Relaxed structures from a DFT study of interstitial O at the Σ3 (111)[1-10] symmetric tilt grain boundary in fluorite NiSi2

They can include metastable forms and reference structures, such as a clean host or a free molecule. Learned potentials proposed many of the starting structures, and made any amorphous part.

A slab (Ni70OSi140), relaxed in r2SCAN with the first 14 atoms held:
211
Lattice="9.5214 -3.2983 0 7.6171 6.5966 0 0 0 43.03" pbc="T T F"
Si 1.901 0.006 20.323
Si 5.709 0.006 20.323
Si 9.518 0.006 20.323
Si 13.326 0.006 20.323
Si 7.613 3.304 20.323
Si 11.422 3.304 20.323
Si 15.231 3.304 20.323
Si 1.901 0.006 22.709
Si 5.709 0.006 22.709
Si 9.518 0.006 22.709
Si 13.326 0.006 22.709
Si 7.613 3.304 22.709
Si 11.422 3.304 22.709
Si 15.231 3.304 22.709
O 9.53 0.979 5.117
Si 9.53 -0.108 6.419
Si 1.925 0.023 6.438
Si 9.532 2.154 6.399
Si 5.721 0.018 6.504
Si 3.809 3.296 6.509
Si 7.506 3.333 6.479
Si 11.564 3.327 6.487
Si 15.24 3.301 6.493
Ni 9.541 4.4 7.029
Ni 9.531 -2.214 7.147
Ni 3.803 1.093 7.216
Ni 7.585 1.112 7.238
Ni 11.473 1.099 7.24
Ni 5.7 4.416 7.204
Ni 13.368 4.412 7.212
Si 3.798 -1.114 7.875
Si 7.634 -1.074 7.894
Si 11.43 -1.094 7.891
Si 5.7 2.205 7.93
Si 13.343 2.206 7.945
Si 7.662 5.483 7.859
Si 9.529 -2.164 9.447
Si 9.538 4.327 9.364
Si 3.811 1.115 9.495
Si 11.38 1.15 9.478
Si 7.675 1.161 9.476
Si 5.721 4.417 9.488
Si 13.343 4.41 9.492
Ni 3.819 -1.092 10.24
Ni 7.638 5.521 10.219
Ni 7.626 -1.084 10.264
Ni 11.426 -1.094 10.266
Ni 5.707 2.234 10.284
Ni 13.348 2.218 10.292
Ni 9.53 2.228 10.368
Si 1.917 -0.01 11
Si 5.732 0.028 10.997
Si 9.527 0.026 11.02
Si 13.308 0.024 11.021
Si 7.632 3.322 11.024
Si 11.428 3.315 11.034
Si 15.257 3.316 11.021
Si 3.813 -1.093 12.56
Si 7.625 -1.089 12.575
Si 11.422 -1.095 12.575
Si 5.712 2.222 12.584
Si 9.526 2.219 12.623
Si 13.335 2.214 12.592
Si 7.627 5.51 12.552
Ni 1.91 0.004 13.348
Ni 5.716 0.015 13.339
Ni 9.523 0.004 13.37
Ni 13.319 0.013 13.362
Ni 7.608 3.328 13.373
Ni 11.443 3.321 13.383
Ni 15.25 3.309 13.358
Si 9.532 -2.191 14.13
Si 3.81 1.11 14.116
Si 7.618 1.119 14.117
Si 11.421 1.116 14.13
Si 5.704 4.413 14.133
Si 9.526 4.41 14.131
Si 13.345 4.418 14.127
Si 1.904 0.007 15.697
Si 5.712 0.011 15.692
Si 9.521 0.006 15.709
Si 13.325 0.011 15.705
Si 7.612 3.316 15.71
Si 11.429 3.312 15.716
Si 15.238 3.309 15.704
Ni 9.525 -2.193 16.434
Ni 3.807 1.107 16.42
Ni 7.614 1.112 16.419
Ni 11.421 1.111 16.432
Ni 5.703 4.41 16.438
Ni 9.52 4.408 16.434
Ni 13.337 4.413 16.432
Si 3.81 -1.088 17.22
Si 7.621 -1.085 17.221
Si 11.427 -1.089 17.221
Si 5.71 2.208 17.218
Si 9.517 2.209 17.221
Si 13.324 2.214 17.223
Si 7.614 5.505 17.224
Si 9.521 -2.196 18.884
Si 3.806 1.102 18.877
Si 7.615 1.103 18.878
Si 11.423 1.103 18.884
Si 5.71 4.401 18.886
Si 9.519 4.401 18.885
Si 13.329 4.403 18.883
Ni 3.807 -1.095 19.445
Ni 7.617 -1.094 19.447
Ni 11.425 -1.095 19.446
Ni 5.71 2.201 19.444
Ni 9.518 2.202 19.446
Ni 13.326 2.204 19.449
Ni 7.615 5.501 19.45
Ni 3.806 -1.095 23.583
Ni 7.614 -1.095 23.583
Ni 11.423 -1.096 23.583
Ni 5.71 2.203 23.583
Ni 9.518 2.203 23.582
Ni 13.327 2.203 23.583
Ni 7.614 5.501 23.583
Si 9.519 -2.195 24.148
Si 3.806 1.103 24.148
Si 7.614 1.103 24.148
Si 11.423 1.103 24.148
Si 5.71 4.401 24.148
Si 9.518 4.401 24.148
Si 13.327 4.401 24.148
Si 3.808 -1.09 25.808
Si 7.616 -1.09 25.808
Si 11.425 -1.09 25.808
Si 5.712 2.208 25.808
Si 9.52 2.208 25.808
Si 13.329 2.208 25.808
Si 7.616 5.506 25.808
Ni 9.52 -2.19 26.598
Ni 3.807 1.108 26.598
Ni 7.616 1.108 26.598
Ni 11.424 1.108 26.598
Ni 5.712 4.406 26.598
Ni 9.52 4.406 26.598
Ni 13.329 4.406 26.598
Si 1.904 0.009 27.326
Si 5.713 0.009 27.326
Si 9.521 0.009 27.327
Si 13.33 0.009 27.326
Si 7.617 3.307 27.326
Si 11.425 3.307 27.326
Si 15.234 3.307 27.326
Si 9.527 -2.187 28.901
Si 3.814 1.111 28.901
Si 7.623 1.111 28.901
Si 11.431 1.111 28.901
Si 5.718 4.41 28.901
Si 9.527 4.41 28.901
Si 13.335 4.41 28.901
Ni 1.911 0.012 29.671
Ni 5.719 0.012 29.671
Ni 9.528 0.012 29.671
Ni 13.336 0.012 29.671
Ni 7.623 3.31 29.671
Ni 11.432 3.31 29.671
Ni 15.241 3.31 29.671
Si 3.815 -1.088 30.45
Si 7.624 -1.088 30.45
Si 11.432 -1.088 30.45
Si 5.719 2.21 30.45
Si 9.528 2.21 30.45
Si 13.336 2.21 30.45
Si 7.624 5.508 30.45
Si 1.916 0.014 32.002
Si 5.725 0.014 32.002
Si 9.534 0.014 32.002
Si 13.342 0.014 32.002
Si 7.629 3.312 32.002
Si 11.438 3.312 32.002
Si 15.246 3.312 32.002
Ni 3.822 -1.085 32.773
Ni 7.631 -1.085 32.773
Ni 11.439 -1.085 32.773
Ni 5.726 2.213 32.773
Ni 9.535 2.213 32.773
Ni 13.343 2.213 32.773
Ni 7.63 5.511 32.773
Si 9.535 -2.185 33.555
Si 3.822 1.114 33.555
Si 7.631 1.114 33.555
Si 11.439 1.114 33.555
Si 5.726 4.412 33.555
Si 9.535 4.412 33.555
Si 13.344 4.412 33.554
Si 3.825 -1.081 35.144
Si 7.633 -1.08 35.144
Si 11.442 -1.08 35.144
Si 5.729 2.218 35.144
Si 9.538 2.218 35.144
Si 13.346 2.218 35.144
Si 7.633 5.516 35.144
Ni 9.537 -2.18 35.835
Ni 3.824 1.118 35.835
Ni 7.633 1.118 35.835
Ni 11.442 1.118 35.835
Ni 5.729 4.416 35.835
Ni 9.537 4.416 35.835
Ni 13.346 4.416 35.835
Si 1.922 0.017 36.542
Si 5.73 0.017 36.542
Si 9.539 0.017 36.542
Si 13.347 0.017 36.542
Si 7.634 3.315 36.542
Si 11.443 3.315 36.542
Si 15.252 3.315 36.542
